Relaxed surfaces of FrCsS (P4/nmm)

Miller indices refer to the conventional cell with roughly a = 5.7 Å, c = 8.1 Å. A slab's termination, or an adsorbate's site, needn't be the most stable one. Unless it was free, the lattice is the bulk crystal's, which may come from another functional.

A (101) slab (6 Cs, 6 Fr and 6 S atoms), relaxed in r2SCAN+rVV10:
18
Lattice="5.7743 0 0 0 9.9918 0 0 0 28.4811" pbc="T T F"
Fr 4.331 5.833 8.252
Cs 1.444 0.813 8.351
S 4.331 2.458 9.495
S 1.444 7.514 9.532
Fr 1.444 4.159 10.709
Cs 4.331 9.141 10.716
Fr 4.331 2.487 13.06
Cs 1.444 7.477 13.053
S 4.331 9.101 14.21
S 1.444 4.189 14.271
Fr 1.444 0.811 15.421
Cs 4.331 5.813 15.428
Cs 1.444 4.15 17.765
Fr 4.331 9.131 17.772
S 4.331 5.776 18.949
S 1.444 0.841 18.986
Cs 4.331 2.486 20.13
Fr 1.444 7.457 20.229

A (201) slab (10 Cs, 10 Fr and 10 S atoms), relaxed in r2SCAN+rVV10:
30
Lattice="5.7743 0 0 0 17.3007 0 0 0 30.3079" pbc="T T F"
Cs 1.444 2.152 8.364
S 4.331 4.012 9.214
Fr 1.444 5.993 9.531
Fr 4.331 14.767 9.615
S 1.444 16.691 10.412
Cs 1.444 10.191 11.042
Cs 4.331 1.246 11.165
S 4.331 11.937 11.803
Fr 4.331 5.266 12.429
Fr 1.444 13.904 12.49
S 1.444 7.308 12.956
Cs 1.444 0.46 13.784
Cs 4.331 9.097 13.826
S 4.331 2.332 14.474
Fr 1.444 4.339 15.092
Fr 4.331 12.939 15.215
S 1.444 14.947 15.834
Cs 1.444 8.182 16.482
Cs 4.331 16.818 16.524
S 4.331 9.97 17.352
Fr 4.331 3.374 17.818
Fr 1.444 12.013 17.879
S 1.444 5.342 18.505
Cs 1.444 16.032 19.143
Cs 4.331 7.087 19.266
S 4.331 0.588 19.896
Fr 1.444 2.512 20.693
Fr 4.331 11.286 20.777
S 1.444 13.267 21.094
Cs 4.331 15.127 21.944

A (100) slab (12 Cs, 12 Fr and 12 S atoms), relaxed in r2SCAN+rVV10 with the first 18 atoms held:
36
Lattice="5.7743 0 0 0 16.3087 0 0 0 34.0229" pbc="T T F"
Fr 4.331 0 14.124
Cs 4.331 4.077 14.124
S 1.444 6.068 14.124
Fr 4.331 8.154 14.124
Cs 4.331 12.231 14.124
S 1.444 14.222 14.124
Fr 1.444 0 17.011
S 4.331 2.086 17.011
Cs 1.444 4.077 17.011
Fr 1.444 8.154 17.011
S 4.331 10.241 17.011
Cs 1.444 12.231 17.011
Fr 4.331 0 19.899
Cs 4.331 4.077 19.899
S 1.444 6.068 19.899
Fr 4.331 8.154 19.899
Cs 4.331 12.231 19.899
S 1.444 14.222 19.899
Fr 4.331 0.014 8.307
Cs 4.331 12.258 8.403
S 1.444 14.232 8.606
Fr 1.444 8.232 11.128
S 4.331 2.11 11.25
Fr 1.444 0.005 11.305
Cs 1.444 3.96 11.251
S 4.331 10.192 11.254
Cs 1.444 12.225 11.323
Cs 1.444 4.071 22.7
Fr 1.444 8.16 22.718
S 4.331 2.037 22.768
S 4.331 10.264 22.773
Cs 1.444 12.114 22.772
Fr 1.444 0.078 22.895
S 1.444 6.078 25.417
Cs 4.331 4.104 25.62
Fr 4.331 8.168 25.715

A (102) slab (10 Cs, 10 Fr and 10 S atoms), relaxed in r2SCAN+rVV10:
30
Lattice="5.7743 0 0 0 14.1373 0 0 0 31.6876" pbc="T T F"
Fr 1.444 11.209 8.211
Cs 1.444 3.462 8.396
S 1.444 0.151 8.81
Fr 4.331 8.098 9.747
Cs 4.331 1.169 10.103
S 4.331 4.731 10.07
S 1.444 9.444 11.36
Fr 1.444 5.863 11.734
Cs 1.444 12.988 11.904
Cs 4.331 10.563 13.169
Fr 4.331 3.521 13.413
S 4.331 14.083 13.429
Cs 1.444 8.26 14.894
Fr 1.444 1.231 15.048
S 1.444 4.788 15.178
S 4.331 9.322 16.509
Fr 4.331 12.879 16.64
Cs 4.331 5.851 16.793
S 1.444 0.027 18.259
Fr 1.444 10.589 18.275
Cs 1.444 3.547 18.519
Cs 4.331 1.122 19.784
Fr 4.331 8.247 19.954
S 4.331 4.667 20.328
S 1.444 9.379 21.617
Cs 1.444 12.941 21.584
Fr 1.444 6.012 21.94
S 4.331 13.959 22.878
Cs 4.331 10.648 23.292
Fr 4.331 2.901 23.476

A (001) slab (4 Cs, 4 Fr and 4 S atoms), relaxed in r2SCAN+rVV10:
12
Lattice="5.7743 0 0 0 5.7743 0 0 0 33.0087" pbc="T T F"
Fr 4.331 1.444 8.653
S 4.331 4.331 10.417
Cs 1.444 4.331 12.237
Cs 4.331 1.444 12.587
S 1.444 1.444 14.416
Fr 1.444 4.331 16.405
Fr 4.331 1.444 16.604
S 4.331 4.331 18.592
Cs 1.444 4.331 20.422
Cs 4.331 1.444 20.772
S 1.444 1.444 22.592
Fr 1.444 4.331 24.355

A (100) slab (6 Cs, 6 Fr and 6 S atoms), relaxed in r2SCAN+rVV10:
18
Lattice="5.7743 0 0 0 8.1543 0 0 0 31.1357" pbc="T T F"
Fr 4.331 8.099 8.227
Cs 4.331 4.187 8.345
S 1.444 6.091 8.58
S 4.331 2.081 11.099
Fr 1.444 0.031 11.294
Cs 1.444 4.057 11.314
Cs 4.331 4.074 14.083
Fr 4.331 8.152 14.093
S 1.444 6.065 14.204
S 4.331 2.089 16.932
Fr 1.444 0.002 17.043
Cs 1.444 4.081 17.053
Cs 4.331 4.097 19.822
Fr 4.331 8.123 19.841
S 1.444 6.074 20.037
S 4.331 2.063 22.556
Cs 1.444 3.968 22.79
Fr 1.444 0.056 22.909

A (101) slab (10 Cs, 10 Fr and 10 S atoms), relaxed in r2SCAN+rVV10 with the first 10 atoms held:
30
Lattice="5.7743 0 0 0 9.9918 0 0 0 37.9059" pbc="T T F"
Fr 1.444 0.815 15.419
Cs 4.331 5.811 15.419
Cs 1.444 4.142 17.775
Fr 4.331 9.138 17.775
S 4.331 5.767 18.925
S 1.444 0.849 18.98
Cs 4.331 2.474 20.131
Fr 1.444 7.47 20.131
Cs 1.444 0.805 22.487
Fr 4.331 5.801 22.487
Fr 4.331 5.833 8.252
Cs 1.444 0.813 8.351
S 4.331 2.458 9.495
S 1.444 7.514 9.532
Fr 1.444 4.159 10.709
Cs 4.331 9.141 10.716
Fr 4.331 2.487 13.06
Cs 1.444 7.477 13.053
S 4.331 9.101 14.21
S 1.444 4.189 14.271
S 4.331 2.428 23.634
S 1.444 7.507 23.696
Fr 1.444 4.129 24.846
Cs 4.331 9.131 24.853
Fr 4.331 2.457 27.197
Cs 1.444 7.468 27.19
S 1.444 4.159 28.411
S 4.331 9.094 28.374
Cs 4.331 5.804 29.555
Fr 1.444 0.783 29.654
